Relaxed structures from a DFT study of these cases:
- aniline adsorbed on GaN(0001), with OH on three in four of the top Ga atoms and H2O on the rest
- the reaction OH* + aniline → NHPh* + H2O on GaN(0001), with OH on three in four of the top Ga atoms and H2O on the rest

They can include metastable forms and reference structures, such as a clean host or a free molecule. Learned potentials proposed many of the starting structures, and made any amorphous part.

A slab (Ga48H24N48O12), relaxed in r2SCAN+rVV10 with the first 57 atoms held:
132
Lattice="11.0056 0 0 -5.5028 9.5311 0 0 0 32.5" pbc="T T F"
H 1.828 0.011 6
H -0.904 1.588 6.001
H 1.827 3.166 6.001
H 7.331 3.188 6
H 4.599 4.765 6.001
H 7.33 6.343 6
H 1.828 6.365 6.001
H -0.904 7.942 6.001
H 1.828 9.52 6.001
N 7.339 0.003 7.021
N 4.586 1.588 6.954
N 10.085 1.588 7.021
N 1.836 3.18 7.021
N 7.339 3.174 7.02
N -0.917 4.766 6.954
N 4.582 4.765 7.021
N -3.667 6.357 7.02
N 1.836 6.351 7.021
N -0.921 7.942 7.021
N 4.586 7.942 6.954
N -3.667 9.528 7.02
Ga 3.708 0.068 7.604
Ga 0.917 1.588 7.64
Ga 6.341 1.589 7.604
Ga 3.708 3.109 7.604
Ga -1.795 3.245 7.604
Ga 0.839 4.766 7.604
Ga 6.42 4.765 7.64
Ga -1.795 6.286 7.604
Ga 3.708 6.422 7.604
Ga 0.917 7.942 7.64
Ga 6.342 7.943 7.604
Ga 3.708 9.463 7.604
N 3.668 0 9.56
N 9.171 0 9.56
N 0.917 1.588 9.56
N 6.42 1.588 9.56
N -1.834 3.177 9.56
N 3.668 3.177 9.56
N 0.917 4.766 9.56
N 6.42 4.766 9.56
N -1.834 6.354 9.56
N 3.668 6.354 9.56
N -4.586 7.943 9.56
N 0.917 7.943 9.56
Ga 1.834 0 10.198
Ga 7.337 0 10.198
Ga -0.917 1.588 10.198
Ga 4.586 1.588 10.198
Ga 1.834 3.177 10.198
Ga 7.337 3.177 10.198
Ga -0.917 4.766 10.198
Ga 4.586 4.766 10.198
Ga -3.668 6.354 10.198
Ga 1.834 6.354 10.198
Ga -0.917 7.943 10.198
Ga 4.586 7.943 10.198
N -0.914 1.591 12.136
N 4.584 1.596 12.141
N 1.83 3.179 12.145
N 7.337 3.164 12.133
N -0.916 4.765 12.143
N 4.586 4.778 12.133
N 7.337 6.342 12.132
N -0.909 7.948 12.148
N 4.584 7.951 12.139
N -3.664 9.527 12.141
N 1.832 9.519 12.149
N 1.826 6.358 12.153
Ga 3.679 0.008 12.788
Ga 9.171 0.009 12.797
Ga 0.915 1.584 12.773
Ga 6.418 1.578 12.797
Ga 3.674 3.192 12.776
Ga 9.169 3.177 12.792
Ga 6.42 4.747 12.773
Ga 0.911 4.769 12.803
Ga -1.831 6.355 12.775
Ga 3.666 6.368 12.793
Ga 0.917 7.942 12.832
Ga 6.417 7.93 12.764
N 3.677 0.023 14.741
N 9.181 0.022 14.739
N 0.929 1.572 14.718
N 6.406 1.564 14.734
N 3.675 3.217 14.717
N 9.167 3.171 14.726
N 6.423 4.735 14.698
N -1.84 6.355 14.713
N 3.671 6.388 14.728
N 6.432 7.916 14.709
N 0.905 4.754 14.769
N 0.905 7.935 14.8
Ga 1.849 3.17 15.296
Ga 7.336 6.318 15.284
Ga -3.663 9.511 15.282
Ga -0.907 1.602 15.386
Ga 4.589 1.619 15.379
Ga 7.329 3.152 15.387
Ga -0.948 4.762 15.383
Ga 4.599 4.802 15.36
Ga 1.852 6.343 15.421
Ga -0.945 7.945 15.392
Ga 4.597 7.965 15.377
Ga 1.848 9.53 15.41
O 7.641 0.159 17.221
O 4.29 1.788 17.205
O -0.551 1.889 17.179
O 1.986 2.862 17.203
O 7.217 3.127 17.207
O -1.138 5.004 17.201
O 4.838 4.995 17.182
O 7.157 6.055 17.209
O 2.135 6.249 17.221
O -1.332 7.99 17.2
O 4.964 8.16 17.171
O -3.626 9.256 17.208
H 2.897 2.377 17.364
H 6.215 5.62 17.355
H -2.795 8.704 17.41
H -4.478 8.779 17.44
H 7.394 2.219 17.501
H 1.204 2.329 17.486
H 7.844 5.413 17.49
H 4.082 5.491 17.54
H 4.928 2.42 17.573
H -1.083 4.145 17.64
H -1.251 7.1 17.576
H 1.394 5.853 17.693
H 4.167 8.402 17.661
H 9.832 1.435 17.757
H 1.461 9.254 17.75

A slab (C6Ga48H29N49O11), relaxed in r2SCAN+rVV10 with the first 57 atoms held:
143
Lattice="11.0056 0 0 -5.5028 9.5311 0 0 0 32.5" pbc="T T F"
H 1.828 0.011 6
H -0.904 1.588 6.001
H 1.827 3.166 6.001
H 7.331 3.188 6
H 4.599 4.765 6.001
H 7.33 6.343 6
H 1.828 6.365 6.001
H -0.904 7.942 6.001
H 1.828 9.52 6.001
N 7.339 0.003 7.021
N 4.586 1.588 6.954
N 10.085 1.588 7.021
N 1.836 3.18 7.021
N 7.339 3.174 7.02
N -0.917 4.766 6.954
N 4.582 4.765 7.021
N -3.667 6.357 7.02
N 1.836 6.351 7.021
N -0.921 7.942 7.021
N 4.586 7.942 6.954
N -3.667 9.528 7.02
Ga 3.708 0.068 7.604
Ga 0.917 1.588 7.64
Ga 6.341 1.589 7.604
Ga 3.708 3.109 7.604
Ga -1.795 3.245 7.604
Ga 0.839 4.766 7.604
Ga 6.42 4.765 7.64
Ga -1.795 6.286 7.604
Ga 3.708 6.422 7.604
Ga 0.917 7.942 7.64
Ga 6.342 7.943 7.604
Ga 3.708 9.463 7.604
N 3.668 0 9.56
N 9.171 0 9.56
N 0.917 1.588 9.56
N 6.42 1.588 9.56
N -1.834 3.177 9.56
N 3.668 3.177 9.56
N 0.917 4.766 9.56
N 6.42 4.766 9.56
N -1.834 6.354 9.56
N 3.668 6.354 9.56
N -4.586 7.943 9.56
N 0.917 7.943 9.56
Ga 1.834 0 10.198
Ga 7.337 0 10.198
Ga -0.917 1.588 10.198
Ga 4.586 1.588 10.198
Ga 1.834 3.177 10.198
Ga 7.337 3.177 10.198
Ga -0.917 4.766 10.198
Ga 4.586 4.766 10.198
Ga -3.668 6.354 10.198
Ga 1.834 6.354 10.198
Ga -0.917 7.943 10.198
Ga 4.586 7.943 10.198
N 4.6 1.591 12.14
N 1.826 3.176 12.13
N 7.34 3.168 12.141
N -0.916 4.763 12.136
N 4.584 4.775 12.123
N 7.332 6.347 12.131
N 1.829 6.361 12.144
N -0.907 7.944 12.144
N -3.66 9.528 12.135
N 10.08 1.581 12.153
N 4.576 7.959 12.15
N 1.832 9.526 12.166
Ga 3.685 0.008 12.778
Ga 9.157 0.003 12.844
Ga 0.916 1.583 12.763
Ga 6.426 1.586 12.827
Ga -1.833 3.183 12.797
Ga 3.67 3.183 12.755
Ga 0.915 4.771 12.787
Ga 6.412 4.751 12.769
Ga -1.832 6.351 12.766
Ga 3.666 6.359 12.787
Ga 0.92 7.94 12.835
Ga 6.415 7.938 12.759
N 3.686 0.018 14.726
N 0.935 1.571 14.7
N -1.828 3.187 14.741
N 3.665 3.196 14.67
N 6.409 4.749 14.696
N 0.913 4.759 14.73
N -1.845 6.344 14.7
N 3.674 6.366 14.715
N -4.576 7.935 14.706
N 9.163 0.006 14.837
N 6.425 1.589 14.789
N 0.906 7.925 14.791
Ga 1.851 3.184 15.28
Ga 7.334 6.329 15.261
Ga -3.653 9.523 15.27
Ga -0.89 1.615 15.377
Ga 4.572 1.622 15.38
Ga 7.343 3.185 15.383
Ga -0.912 4.772 15.399
Ga 4.58 4.77 15.36
Ga 1.856 6.334 15.416
Ga -0.945 7.931 15.356
Ga 4.6 7.92 15.38
Ga 1.816 9.51 15.523
O -0.407 1.871 17.134
O 4.23 1.834 17.184
O 1.893 2.917 17.183
O 7.537 3.563 17.193
O 4.622 4.623 17.187
O -0.804 5.153 17.191
O 2.202 6.117 17.195
O 7.149 6.125 17.195
O 5.002 7.737 17.189
O -1.347 8.003 17.175
O -3.535 9.248 17.196
H -2.66 8.678 17.348
H 2.718 2.345 17.357
H 1.021 2.442 17.394
H 4.531 2.743 17.408
H 7.19 5.118 17.369
H 6.233 6.45 17.403
N 1.45 9.358 17.365
H 3.778 5.004 17.497
H -1.285 7.093 17.521
H -4.328 8.776 17.522
H 0.464 9.121 17.465
H -1.317 4.525 17.712
H 1.405 5.858 17.675
H 4.222 7.45 17.685
H 9.892 1.885 17.795
H 7.093 2.98 17.826
H 3.93 9.481 18.304
C 7.373 0.524 18.489
C 8.722 0.533 18.876
H 5.405 1.167 19.061
C 6.456 1.195 19.322
C 9.145 1.241 19.996
H 10.197 1.226 20.263
C 6.888 1.887 20.446
C 8.236 1.938 20.784
H 6.156 2.398 21.062
H 8.568 2.485 21.657
